Relaxed crystal structures

RbAg2VS4 (P2), relaxed in r2SCAN+rVV10:
{"group": "P2", "cell": {"a": 5.815, "b": 5.816, "c": 7.323, "beta": 118.57}, "sites": [["Rb", "1b", 0, 0.285, 0.5], ["V", "1a", 0, -0.0091, 0], ["Ag", "1a", 0, 0.4926, 0], ["Ag", "1c", 0.5, -0.0268, 0], ["S", "2e", 0.3378, 0.1994, 0.2092], ["S", "2e", 0.9268, 0.7832, 0.2174]]}

RbAg3S2 (P-3m1), relaxed in r2SCAN+rVV10:
{"group": "P-3m1", "cell": {"a": 5.824, "c": 5.485}, "sites": [["Rb", "1b", 0, 0, 0.5], ["Ag", "3e", 0.5, 0, 0], ["S", "2d", "1/3", "2/3", 0.3083]]}

RbAu3S2 (P-3m1), relaxed in r2SCAN+rVV10:
{"group": "P-3m1", "cell": {"a": 6.075, "c": 4.956}, "sites": [["Rb", "1b", 0, 0, 0.5], ["Au", "3e", 0.5, 0, 0], ["S", "2d", "1/3", "2/3", 0.3116]]}

RbPaS3 (Pm-3m), relaxed in r2SCAN+rVV10:
{"group": "Pm-3m", "cell": {"a": 5.238}, "sites": [["Rb", "1a", 0, 0, 0], ["Pa", "1b", 0.5, 0.5, 0.5], ["S", "3c", 0, 0.5, 0.5]]}

RbPaS3 (I4/mcm), relaxed in r2SCAN+rVV10:
{"group": "I4/mcm", "cell": {"a": 7.359, "c": 10.507}, "sites": [["Rb", "4b", 0, 0.5, 0.25], ["Pa", "4c", 0, 0, 0], ["S", "4a", 0, 0, 0.25], ["S", "8h", 0.2196, 0.7196, 0]]}

CsRbPa2S6 (Fm-3m), relaxed in r2SCAN+rVV10:
{"group": "Fm-3m", "cell": {"a": 10.505}, "sites": [["Rb", "4a", 0, 0, 0], ["Cs", "4b", 0.5, 0.5, 0.5], ["Pa", "8c", 0.25, 0.25, 0.25], ["S", "24d", 0, 0.25, 0.25]]}

RbPd2AuS4 (Cmmm), relaxed in r2SCAN+rVV10:
{"group": "Cmmm", "cell": {"a": 5.919, "b": 11.008, "c": 6.591}, "sites": [["Rb", "2c", 0.5, 0, 0.5], ["Au", "2a", 0, 0, 0], ["Pd", "4e", 0.25, 0.25, 0], ["S", "8n", 0, 0.1627, 0.2347]]}

CsRbPa2S6 (P21/m), relaxed in r2SCAN+rVV10:
{"group": "P2_1/m", "cell": {"a": 9.337, "b": 4.106, "c": 15.602, "beta": 90.88}, "sites": [["Rb", "2e", 0.4364, 0.25, 0.8231], ["Cs", "2e", 0.9303, 0.25, 0.6794], ["Pa", "2e", 0.1767, 0.25, 0.0527], ["Pa", "2e", 0.666, 0.25, 0.4395], ["S", "2e", 0.2859, 0.25, 0.1963], ["S", "2e", 0.7644, 0.25, 0.295], ["S", "2e", 0.1809, 0.25, 0.5038], ["S", "2e", 0.6772, 0.25, 0.0079], ["S", "2e", 0.0068, 0.25, 0.9069], ["S", "2e", 0.5226, 0.25, 0.5938]]}

CsRbPa2S6 (P4/mmm), relaxed in r2SCAN+rVV10:
{"group": "P4/mmm", "cell": {"a": 5.252, "c": 10.501}, "sites": [["Rb", "1a", 0, 0, 0], ["Cs", "1b", 0, 0, 0.5], ["Pa", "2h", 0.5, 0.5, 0.249], ["S", "1c", 0.5, 0.5, 0], ["S", "1d", 0.5, 0.5, 0.5], ["S", "4i", 0, 0.5, 0.2463]]}
